Relaxed structures: R3m InSe(0001) on C2/c CaAl4O7(100)

7 cells of InSe(0001) on 2 of CaAl4O7(100), with [5-4-10] along [01-1]; the film is strained by +2.3% and −3.8% in the plane and +0.6% along its normal. The learned potential PET-MAD placed the film on the substrate, for up to three pairs of terminations. DFT then relaxed up to 6 Å on each side of the interface, with the rest of the substrate held and the rest of the film rigid, and the same atoms of each slab alone.

The interface (48 Al, 12 Ca, 42 In, 84 O and 42 Se atoms), relaxed in r2SCAN+rVV10:
228
Lattice="5.441 8.8619 0 -5.441 8.8619 0 0 0 56" pbc="T T F"
O -2.247 8.642 6.865
O 3.194 8.642 6.865
Ca -1.383 6.538 7.279
Ca -1.383 15.4 7.279
O -2.438 4.479 7.685
O -2.438 13.341 7.685
O -0.465 2.255 7.751
O -0.465 11.117 7.751
O 0.117 5.064 7.917
Al -1.223 9.635 7.937
Al 4.218 9.635 7.937
O 0.117 13.926 7.917
Al -3.555 8.493 8.127
Al 1.886 8.493 8.127
Al -0.992 3.763 8.338
Al -0.992 12.625 8.338
Al 1.705 5.212 8.543
Al 1.705 14.074 8.543
O -3.212 6.866 8.554
O 2.229 6.866 8.554
O 0.091 8.486 8.585
O 0.091 17.347 8.585
O -2.658 9.737 9.023
O 2.783 9.737 9.023
O -1.191 3.864 10.178
O 1.527 4.707 10.23
O -1.191 12.726 10.178
O 1.527 13.569 10.23
Al 0.106 8.076 10.473
Al 0.106 16.938 10.473
Al -2.609 9.658 10.759
Al 2.832 9.658 10.759
O -0.55 6.548 10.976
O -0.55 15.41 10.976
Al -0.035 4.893 11.084
Al -0.035 13.755 11.084
O -3.755 8.389 11.159
O 1.686 8.389 11.159
O -0.977 9.252 11.193
O 4.464 9.252 11.193
Al -2.703 12.707 11.156
Al 2.738 12.707 11.156
O -3.179 11.099 11.476
O 2.262 11.099 11.476
Ca 0.403 1.705 12.611
O 0.403 4.14 12.611
O -2.318 4.722 12.611
Ca -2.318 7.157 12.611
Ca 3.123 7.157 12.611
Ca 0.403 10.567 12.611
O 0.403 13.002 12.611
O -2.318 13.584 12.611
O -0.899 8.396 14.022
O 4.542 8.396 14.022
O -3.619 9.328 14.022
O 1.822 9.328 14.022
O -1.325 2.263 14.071
Al -1.837 3.909 14.088
Al 0.884 4.953 14.088
O -4.046 6.599 14.071
O 1.395 6.599 14.071
O -1.325 11.125 14.071
Al -1.837 12.771 14.088
Al 0.884 13.815 14.088
Al -4.726 8.095 14.616
Al 0.715 8.095 14.616
Al -2.005 9.628 14.616
Al 3.436 9.628 14.616
O 2.036 3.926 14.98
O -0.685 4.936 14.98
O 2.036 12.788 14.98
O -0.684 13.798 14.98
O -4.833 8.357 16.385
O 0.608 8.357 16.385
O -2.112 9.367 16.385
O 3.329 9.367 16.385
Al 1.929 3.664 16.748
Al -0.791 5.197 16.748
Al 1.929 12.526 16.748
Al -0.792 14.059 16.748
O 1.249 2.168 17.293
O -1.898 3.965 17.342
O 0.822 4.897 17.342
O -1.471 6.694 17.293
O 3.969 6.694 17.293
Al -0.96 8.34 17.276
Al 4.481 8.34 17.276
Al -3.681 9.384 17.276
Al 1.76 9.384 17.276
O 1.249 11.03 17.293
O -1.898 12.827 17.342
O 0.822 13.759 17.342
Ca -0.479 2.726 18.754
Ca -3.199 6.136 18.754
Ca 2.242 6.136 18.754
O -3.199 8.571 18.754
O 2.242 8.571 18.754
O -0.479 9.153 18.754
O 4.962 9.153 18.754
Ca -0.479 11.588 18.754
O -2.333 11.049 19.892
O 3.121 11.056 19.911
O 0.891 4.041 20.169
O -1.775 4.925 20.226
Al -2.803 9.438 20.209
Al 2.64 9.443 20.21
O 0.901 12.898 20.157
O -1.771 13.764 20.199
Al -0.037 8.409 20.286
Al -0.031 17.26 20.274
O 0.474 6.751 20.392
O 0.469 15.601 20.352
Al -2.917 12.492 20.587
Al 2.529 12.501 20.599
Al -0.184 5.224 20.886
Al -0.183 14.079 20.869
O 3.854 8.582 21.137
O -1.596 8.585 21.153
O -4.314 9.421 21.196
O 1.124 9.438 21.197
O -2.888 12.409 22.324
O 2.554 12.439 22.338
O -0.204 13.624 22.725
O -0.199 4.796 22.771
O 3.127 6.423 22.797
Al 3.688 8.061 22.82
O -2.323 6.466 22.897
Al -1.773 8.108 22.852
Al -4.512 9.517 23.027
Al 0.947 9.534 23.038
Al -1.998 4.822 23.238
Al -1.972 13.657 23.207
Al 1.126 3.651 23.412
Al 1.11 12.534 23.41
O -0.153 17.049 23.433
O -0.179 8.253 23.468
O 0.388 2.158 23.644
O 2.403 8.828 23.674
O -3.049 8.878 23.724
O 0.42 11.027 23.685
Ca 1.307 6.759 24.081
Ca -4.079 6.827 24.291
O 2.183 4.633 24.477
O 2.132 13.504 24.501
Se -1.457 10.057 26.71
Se -5.303 8.768 26.823
Se 2.438 11.258 26.752
Se -0.649 13.842 26.753
Se 0.789 3.677 26.866
Se -2.176 6.305 26.896
Se 1.676 7.493 26.982
In -2.293 12.168 28.023
In 1.65 13.402 28.026
In -0.789 2.02 28.124
In 4.044 7.09 28.129
In -3.009 8.474 28.128
In 0.78 9.724 28.082
In 0.079 5.799 28.198
In 1.612 13.43 30.849
In -0.729 2.032 30.895
In 0.049 5.839 30.937
In 3.948 7.099 30.902
In -3.05 8.38 30.898
In 0.829 9.643 30.875
In -2.269 12.172 30.852
Se 0.878 3.699 32.17
Se -2.232 6.231 32.17
Se 1.655 7.497 32.17
Se -5.341 8.763 32.17
Se -1.454 10.029 32.17
Se 2.432 11.295 32.17
Se -0.677 13.827 32.17
Se -1.446 4.111 35.292
Se 2.44 5.377 35.292
Se -0.669 7.909 35.292
Se 3.217 9.175 35.292
Se -3.778 10.441 35.292
Se 0.108 11.707 35.292
Se 0.886 15.505 35.292
In 0.844 3.718 36.577
In -2.266 6.25 36.577
In 1.621 7.516 36.577
In -5.375 8.782 36.577
In -1.488 10.048 36.577
In 2.398 11.314 36.577
In -0.711 13.846 36.577
In 0.836 3.729 39.365
In -2.273 6.261 39.365
In 1.613 7.527 39.365
In -5.382 8.793 39.365
In -1.496 10.059 39.365
In 2.391 11.325 39.365
In -0.718 13.857 39.365
Se -1.454 4.121 40.65
Se 2.432 5.387 40.65
Se -0.677 7.919 40.65
Se 3.209 9.185 40.65
Se -3.786 10.451 40.65
Se 0.1 11.717 40.65
Se 0.878 15.515 40.65
Se -0.669 2.001 43.772
Se 0.108 5.799 43.772
Se 3.995 7.065 43.772
Se -3.001 8.331 43.772
Se 0.886 9.597 43.772
Se -2.223 12.129 43.772
Se 1.663 13.395 43.772
In -1.488 4.14 45.058
In 2.398 5.406 45.058
In -0.711 7.938 45.058
In 3.175 9.204 45.058
In -3.82 10.47 45.058
In 0.066 11.736 45.058
In 0.844 15.534 45.058
In -1.491 4.14 47.846
In 2.396 5.406 47.846
In -0.713 7.938 47.846
In 3.173 9.204 47.846
In -3.822 10.47 47.846
In 0.064 11.736 47.846
In 0.841 15.534 47.846
Se -0.671 2 49.134
Se 0.106 5.797 49.134
Se 3.992 7.063 49.134
Se -3.003 8.329 49.134
Se 0.883 9.595 49.134
Se -2.226 12.127 49.134
Se 1.66 13.393 49.134

The strained slab of R3m InSe(0001) alone (42 In and 42 Se atoms), relaxed in r2SCAN+rVV10:
84
Lattice="5.441 8.8619 0 -5.441 8.8619 0 0 0 35.84" pbc="T T F"
Se 0.879 3.699 6.758
Se -2.23 6.23 6.758
Se 1.656 7.496 6.758
Se -5.339 8.764 6.758
Se -1.453 10.029 6.758
Se 2.434 11.293 6.758
Se -0.676 13.827 6.759
In -0.719 2.04 8.046
In 0.06 5.838 8.046
In 3.945 7.104 8.046
In -3.051 8.37 8.046
In 0.835 9.635 8.046
In -2.274 12.169 8.045
In 1.614 13.433 8.046
In -0.726 2.04 10.836
In 0.051 5.838 10.837
In 3.937 7.104 10.836
In -3.059 8.37 10.836
In 0.827 9.636 10.836
In -2.281 12.168 10.835
In 1.605 13.434 10.836
Se 0.871 3.699 12.119
Se -2.238 6.231 12.119
Se 1.648 7.497 12.119
Se -5.347 8.763 12.119
Se -1.461 10.029 12.119
Se 2.426 11.295 12.119
Se -0.683 13.827 12.119
Se -1.453 4.111 15.24
Se 2.434 5.377 15.24
Se -0.675 7.909 15.24
Se 3.211 9.175 15.24
Se -3.784 10.441 15.24
Se 0.102 11.707 15.24
Se 0.879 15.504 15.24
In 0.837 3.718 16.526
In -2.272 6.25 16.526
In 1.614 7.516 16.526
In -5.381 8.782 16.526
In -1.495 10.048 16.526
In 2.391 11.314 16.526
In -0.718 13.846 16.526
In 0.83 3.729 19.314
In -2.28 6.261 19.314
In 1.607 7.527 19.314
In -5.389 8.793 19.314
In -1.502 10.059 19.314
In 2.384 11.325 19.314
In -0.725 13.857 19.314
Se -1.461 4.121 20.599
Se 2.426 5.387 20.599
Se -0.683 7.919 20.599
Se 3.203 9.185 20.599
Se -3.793 10.451 20.599
Se 0.094 11.717 20.599
Se 0.871 15.515 20.599
Se -0.675 2.001 23.721
Se 0.102 5.799 23.721
Se 3.988 7.065 23.721
Se -3.007 8.331 23.721
Se 0.879 9.597 23.721
Se -2.23 12.129 23.721
Se 1.657 13.395 23.721
In -1.495 4.14 25.006
In 2.392 5.406 25.006
In -0.718 7.938 25.006
In 3.169 9.204 25.006
In -3.827 10.47 25.006
In 0.06 11.736 25.006
In 0.837 15.534 25.006
In -1.497 4.14 27.794
In 2.389 5.406 27.794
In -0.72 7.938 27.794
In 3.167 9.204 27.794
In -3.829 10.47 27.794
In 0.058 11.736 27.794
In 0.835 15.534 27.794
Se -0.678 2 29.082
Se 0.099 5.797 29.082
Se 3.986 7.063 29.082
Se -3.01 8.329 29.082
Se 0.877 9.595 29.082
Se -2.232 12.127 29.082
Se 1.654 13.393 29.082
